Relaxed structures from a DFT study of a free-standing 0.61 nm thick (100) film of Al3Sc (Pm-3m); 3 atomic layers, both faces Al-terminated, with 6 O atoms/nm² adsorbed in an ordered layer on the top face

They can include metastable forms, forms that only their symmetry keeps from distorting, and reference structures, such as a clean host or a free molecule. Many lattices were held, and may come from another functional.

A film (5 Al, 1 O and 1 Sc atoms), relaxed in PBEsol:
7
Lattice="4.0866 0 0 0 4.0866 0 0 0 19.1" pbc="T T F"
Al 3.836 1.984 7.542
Al 1.816 4.049 7.543
Al 1.807 1.999 9.551
Sc 3.85 4.044 9.672
Al 4.034 1.896 11.721
Al 1.916 3.863 11.722
O 1.164 2.646 12.757

A film (5 Al, 1 O and 1 Sc atoms), relaxed in r2SCAN:
7
Lattice="4.0866 0 0 0 4.0866 0 0 0 19.1" pbc="T T F"
Al 3.835 1.863 7.385
Al 1.813 3.886 7.385
Al 1.804 1.855 9.372
Sc 3.849 3.899 9.517
Al 1.921 0.023 11.57
Al 4.059 1.972 11.57
O 1.144 1.194 12.615
